Relaxed structures: Fm-3m LaSb(100) on Pm-3m ZrIr3(100)

4 cells of LaSb(100) on 5 of ZrIr3(100), with [01-1] along [012]; the film is strained by −4.7% and −4.7% in the plane and +0.5% along its normal. The learned potential PET-MAD placed the film on the substrate, for up to three pairs of terminations. DFT then relaxed up to 6 Å on each side of the interface, with the rest of the substrate held and the rest of the film rigid, and the same atoms of each slab alone.

The strained slab of Fm-3m LaSb(100) alone (16 La and 16 Sb atoms), relaxed in r2SCAN+rVV10:
32
Lattice="3.9427 7.8855 0 -7.8855 3.9427 0 0 0 23.04" pbc="T T F"
Sb -0.984 4.92 6.531
Sb -4.927 6.891 6.532
Sb 0.987 8.863 6.532
Sb -2.956 10.834 6.532
La 0.001 1.963 6.642
La -3.942 3.934 6.643
La 1.972 5.905 6.642
La -1.971 7.877 6.642
La -0.985 4.914 9.845
La -4.927 6.885 9.845
La 0.987 8.857 9.845
La -2.956 10.828 9.845
Sb 0.001 1.957 9.881
Sb -3.942 3.928 9.881
Sb 1.973 5.899 9.881
Sb -1.97 7.871 9.881
La 0.005 1.946 13.168
La -3.938 3.917 13.168
Sb -0.983 4.905 13.159
La 1.976 5.888 13.168
Sb -4.925 6.877 13.159
La -1.966 7.86 13.168
Sb 0.989 8.848 13.159
Sb -2.954 10.819 13.159
La -0.977 4.91 16.357
La -4.92 6.882 16.357
La 0.994 8.853 16.357
La -2.949 10.824 16.357
Sb 0.007 1.954 16.504
Sb -3.936 3.926 16.504
Sb 1.978 5.897 16.504
Sb -1.965 7.869 16.504

The interface (45 Ir, 16 La, 16 Sb and 15 Zr atoms), relaxed in r2SCAN+rVV10:
92
Lattice="3.9427 7.8855 0 -7.8855 3.9427 0 0 0 35.84" pbc="T T F"
Ir -3.94 1.973 6.681
Ir 0.003 1.973 6.681
Ir -5.91 3.937 6.681
Ir -1.967 3.937 6.681
Ir -3.939 5.916 6.681
Ir 0.003 5.916 6.681
Ir -5.91 7.88 6.681
Ir -1.967 7.88 6.681
Ir 1.976 7.88 6.681
Ir -3.94 9.859 6.681
Ir -1.97 1.97 8.523
Ir -5.913 5.913 8.523
Ir -1.97 5.913 8.523
Ir 1.973 5.913 8.523
Ir -1.97 9.856 8.523
Zr -7.883 3.945 8.563
Zr -3.94 3.945 8.563
Zr 0.003 3.945 8.563
Zr -3.94 7.887 8.563
Zr 0.003 7.887 8.563
Ir -3.941 1.971 10.523
Ir 0.002 1.971 10.523
Ir -5.913 3.941 10.524
Ir -1.97 3.941 10.524
Ir -3.941 5.914 10.523
Ir 0.002 5.914 10.523
Ir -5.913 7.884 10.524
Ir -1.97 7.884 10.524
Ir 1.973 7.884 10.524
Ir -3.941 9.856 10.523
Zr 0 0.015 12.475
Ir -1.966 1.97 12.473
Zr -3.925 3.943 12.475
Zr 0.002 3.942 12.495
Ir -5.912 5.917 12.473
Ir -1.97 5.909 12.473
Ir 1.969 5.913 12.473
Zr -3.957 7.883 12.475
Zr 0.002 7.869 12.475
Ir -1.97 9.855 12.454
Ir -5.906 3.941 14.442
Ir -1.977 7.885 14.442
Ir 0.001 9.849 14.441
Ir -3.941 9.863 14.442
Ir 0.028 1.988 14.512
Ir -1.952 3.914 14.512
Ir 1.955 3.969 14.512
Ir -3.942 5.913 14.459
Ir -0.026 5.895 14.512
Ir 1.973 7.884 14.459
Zr -3.985 3.908 16.292
Zr -3.898 7.918 16.293
Zr -0.032 7.928 16.292
Zr -3.908 11.783 16.293
Ir -1.971 1.968 16.43
Ir -5.911 5.912 16.43
Ir -1.972 5.914 16.429
Ir 1.974 5.915 16.429
Ir -1.97 9.855 16.461
Zr 0.001 3.942 16.556
Sb -3.944 5.913 18.472
Sb 1.971 7.885 18.472
Sb -1.975 9.857 19.107
La -2.891 2.935 19.27
La -6.88 4.998 19.27
La -1.008 6.832 19.269
La -5 8.891 19.268
Sb -0.003 3.943 19.556
Sb -2.967 2.946 22.537
Sb -6.894 4.921 22.537
Sb -0.999 6.905 22.537
Sb -4.926 8.88 22.537
La -1.975 9.856 22.452
La -0.004 3.942 22.644
La -3.947 5.913 22.613
La 1.968 7.884 22.613
Sb -0.005 3.943 25.844
Sb -3.948 5.914 25.844
Sb 1.966 7.885 25.844
Sb -1.977 9.857 25.844
La -2.96 2.954 25.852
La -6.903 4.926 25.852
La -0.989 6.897 25.852
La -4.932 8.868 25.852
La 0 3.948 29.041
La -3.943 5.919 29.041
La 1.971 7.89 29.041
La -1.971 9.862 29.041
Sb -2.959 2.963 29.188
Sb -6.902 4.934 29.188
Sb -0.987 6.906 29.188
Sb -4.93 8.877 29.188
